Relaxed structures: R-3m KLaO2(0001) on R-3m RbNdS2(0001)

8 cells of KLaO2(0001) on 6 of RbNdS2(0001), with [1-210] along [1-100]; the film is strained by −1.9% and −1.9% in the plane and +1.3% along its normal. The learned potential PET-MAD placed the film on the substrate, for up to three pairs of terminations. DFT then relaxed up to 6 Å on each side of the interface, with the rest of the substrate held and the rest of the film rigid, and the same atoms of each slab alone.

The interface (24 K, 24 La, 18 Nd, 48 O, 18 Rb and 36 S atoms), relaxed in r2SCAN+rVV10:
168
Lattice="-6.2937 -3.6337 0 6.2937 -10.901 0 0 0 56" pbc="T T F"
Rb 2.067 -10.918 7.266
Rb -0.031 -7.284 7.266
Rb -2.129 -3.65 7.266
S 0.014 -12.101 9.305
S 4.167 -12.126 9.256
S -2.084 -8.468 9.305
S 2.069 -8.492 9.256
S -0.029 -4.859 9.256
S -4.182 -4.834 9.305
Nd 4.206 -9.681 10.809
Nd 2.108 -6.048 10.809
Nd 0.011 -2.414 10.809
Nd 2.078 -13.331 10.883
Nd -0.02 -9.697 10.883
Nd -2.118 -6.064 10.883
S 2.115 -10.887 12.424
S 6.27 -10.912 12.422
S 0.018 -7.253 12.424
S 4.172 -7.279 12.422
S -2.08 -3.62 12.424
S 2.074 -3.645 12.422
Rb 0 -12.112 14.679
Rb -2.098 -8.479 14.679
Rb 2.098 -8.479 14.679
Rb -4.196 -4.845 14.679
Rb 0 -4.845 14.679
Rb -2.098 -1.211 14.679
S 0 -9.69 16.972
S 4.196 -9.69 16.972
S -2.098 -6.056 16.972
S 2.098 -6.056 16.972
S -4.196 -2.422 16.972
S 0 -2.422 16.972
Nd 2.098 -10.901 18.497
Nd 0 -7.267 18.497
Nd 4.196 -7.267 18.497
Nd -2.098 -3.634 18.497
Nd 2.098 -3.634 18.497
Nd 0 0 18.497
S 0 -12.112 20.023
S -2.098 -8.479 20.023
S 2.098 -8.479 20.023
S -4.196 -4.845 20.023
S 0 -4.845 20.023
S -2.098 -1.211 20.023
Rb 0 -9.69 22.316
Rb 4.196 -9.69 22.316
Rb -2.098 -6.056 22.316
Rb 2.098 -6.056 22.316
Rb -4.196 -2.422 22.316
Rb 0 -2.422 22.316
S 2.105 -10.94 24.621
S -0.022 -7.264 24.607
S 4.197 -7.283 24.607
S -2.082 -3.617 24.621
S 2.087 -3.644 24.607
S -0.013 -0.007 24.622
Nd -0.001 -12.131 26.149
Nd -2.11 -8.482 26.118
Nd 2.077 -8.506 26.108
Nd -4.18 -4.844 26.122
Nd -0.016 -4.843 26.165
Nd -2.085 -1.221 26.185
S 2.083 -6.113 27.605
S -0.02 -9.715 27.669
S 4.156 -9.661 27.669
S -2.13 -6.055 27.696
S -4.196 -2.452 27.707
S 0.083 -2.403 27.663
K -2.163 -10.684 29.786
Rb -0.109 -7.289 29.931
Rb 2.145 -11.05 29.97
Rb 2.254 -4.154 30.056
K -3.964 -4.46 30.202
K 5.662 -10.04 30.284
K -1.154 -2.712 30.329
O 4.388 -11.695 32.05
O 1.159 -2.569 32.033
O 1.238 -13.545 32.078
O 4.429 -8.156 32.075
O -1.965 -8.082 32.054
O 1.248 -6.194 32.091
O -1.99 -4.407 32.097
O 1.205 -9.878 32.2
La 0.17 -11.693 33.328
La 3.318 -9.874 33.318
La 0.168 -8.076 33.297
La -2.974 -6.257 33.292
La 3.317 -6.259 33.272
La 0.157 -4.446 33.291
La -2.998 -2.601 33.347
La 0.166 -0.805 33.369
O 2.26 -8.055 34.545
O -0.903 -6.241 34.533
O 2.259 -4.439 34.519
O 2.275 -11.706 34.581
O -0.887 -9.87 34.55
O 5.413 -9.888 34.583
O -4.024 -4.445 34.562
O -0.879 -2.624 34.563
K 1.215 -13.519 36.444
K 4.361 -11.702 36.444
K 1.214 -9.885 36.444
K -1.932 -8.068 36.444
K 4.361 -8.068 36.444
K 1.214 -6.251 36.444
K -1.932 -4.434 36.444
K 1.214 -2.618 36.444
O 0.165 -11.702 38.338
O 3.312 -9.885 38.338
O 0.165 -8.068 38.338
O -2.982 -6.251 38.338
O 3.312 -6.251 38.338
O 0.165 -4.434 38.338
O -2.982 -2.618 38.338
O 0.165 -0.801 38.338
La 2.263 -11.702 39.568
La -0.884 -9.885 39.568
La 5.41 -9.885 39.568
La 2.263 -8.069 39.568
La -0.884 -6.252 39.568
La -4.031 -4.435 39.568
La 2.263 -4.435 39.568
La -0.884 -2.618 39.568
O 1.215 -13.52 40.799
O 4.362 -11.703 40.799
O 1.215 -9.886 40.799
O -1.932 -8.069 40.799
O 4.362 -8.069 40.799
O 1.215 -6.253 40.799
O -1.932 -4.436 40.799
O 1.215 -2.619 40.799
K 0.165 -11.702 42.692
K 3.312 -9.885 42.692
K 0.166 -8.068 42.692
K -2.981 -6.251 42.692
K 3.312 -6.251 42.692
K 0.166 -4.434 42.692
K -2.981 -2.618 42.692
K 0.166 -0.801 42.692
O -0.834 -9.884 44.521
O 5.459 -9.884 44.521
O -0.834 -6.25 44.521
O -0.834 -2.616 44.521
O 2.193 -11.701 44.608
O 2.193 -8.067 44.608
O -4.101 -4.434 44.608
O 2.193 -4.434 44.608
La 4.347 -11.7 45.681
La -1.946 -8.066 45.681
La 4.347 -8.066 45.681
La -1.946 -4.432 45.681
La 1.217 -13.516 45.941
La 1.217 -9.883 45.941
La 1.217 -6.249 45.941
La 1.217 -2.615 45.941
O 3.378 -9.885 46.906
O -2.916 -6.251 46.906
O 3.378 -6.251 46.906
O -2.916 -2.617 46.906
O 0.04 -11.702 47.099
O 0.04 -8.068 47.099
O 0.04 -4.434 47.099
O 0.04 -0.801 47.099
K -1.081 -9.885 48.682
K 5.213 -9.885 48.682
K -1.081 -6.251 48.682
K -1.081 -2.617 48.682

The strained slab of R-3m KLaO2(0001) alone (24 K, 24 La and 48 O atoms), relaxed in r2SCAN+rVV10:
96
Lattice="-6.2937 -3.6337 0 6.2937 -10.901 0 0 0 32" pbc="T T F"
K -0.686 -9.898 6.915
K 5.61 -9.898 6.914
K -0.683 -6.265 6.915
K -0.685 -2.632 6.915
O 4.507 -11.715 8.422
O -1.787 -8.081 8.422
O 4.507 -8.081 8.421
O -1.786 -4.448 8.422
O 1.123 -9.898 8.65
O 1.124 -13.532 8.65
O 1.124 -6.265 8.651
O 1.124 -2.631 8.65
La 3.296 -9.898 9.604
La -2.998 -6.265 9.604
La 3.296 -6.265 9.605
La -2.998 -2.631 9.605
La 0.167 -11.715 9.897
La 0.167 -8.082 9.898
La 0.167 -4.448 9.898
La 0.167 -0.814 9.898
O 2.34 -11.715 10.929
O 2.34 -8.082 10.929
O -3.953 -4.448 10.929
O 2.341 -4.448 10.929
O -0.958 -9.899 11.036
O 5.336 -9.898 11.035
O -0.958 -6.265 11.035
O -0.958 -2.631 11.036
K 1.206 -13.531 12.877
K 4.353 -11.714 12.877
K 1.206 -9.898 12.877
K -1.941 -8.081 12.877
K 4.353 -8.081 12.877
K 1.206 -6.264 12.877
K -1.941 -4.447 12.877
K 1.206 -2.63 12.877
O 0.156 -11.714 14.771
O 3.303 -9.897 14.771
O 0.156 -8.081 14.771
O -2.991 -6.264 14.771
O 3.303 -6.264 14.771
O 0.156 -4.447 14.771
O -2.991 -2.63 14.771
O 0.156 -0.813 14.771
La 2.255 -11.715 16
La -0.892 -9.898 16
La 5.401 -9.898 16
La 2.255 -8.081 16
La -0.892 -6.264 16
La -4.039 -4.447 16
La 2.255 -4.447 16
La -0.892 -2.631 16
O 1.206 -13.532 17.232
O 4.353 -11.716 17.232
O 1.206 -9.899 17.232
O -1.941 -8.082 17.232
O 4.353 -8.082 17.232
O 1.206 -6.265 17.232
O -1.941 -4.448 17.232
O 1.206 -2.631 17.232
K 0.157 -11.714 19.124
K 3.304 -9.897 19.124
K 0.157 -8.081 19.124
K -2.99 -6.264 19.124
K 3.304 -6.264 19.124
K 0.157 -4.447 19.124
K -2.99 -2.63 19.124
K 0.157 -0.813 19.124
O 2.184 -11.713 21.04
O -0.843 -9.896 20.953
O 5.451 -9.896 20.953
O 2.184 -8.08 21.04
O -0.843 -6.263 20.953
O -4.11 -4.446 21.04
O 2.184 -4.446 21.04
O -0.843 -2.629 20.953
La 4.339 -11.712 22.113
La -1.955 -8.079 22.113
La 4.339 -8.079 22.113
La -1.955 -4.445 22.113
La 1.209 -13.529 22.373
La 1.209 -9.895 22.373
La 1.209 -6.261 22.373
La 1.209 -2.628 22.373
O 3.369 -9.897 23.338
O -2.924 -6.264 23.338
O 3.369 -6.264 23.338
O -2.924 -2.63 23.338
O 0.031 -11.714 23.531
O 0.032 -8.08 23.531
O 0.031 -4.447 23.531
O 0.031 -0.813 23.531
K -1.089 -9.897 25.114
K 5.205 -9.897 25.114
K -1.089 -6.264 25.114
K -1.089 -2.63 25.114
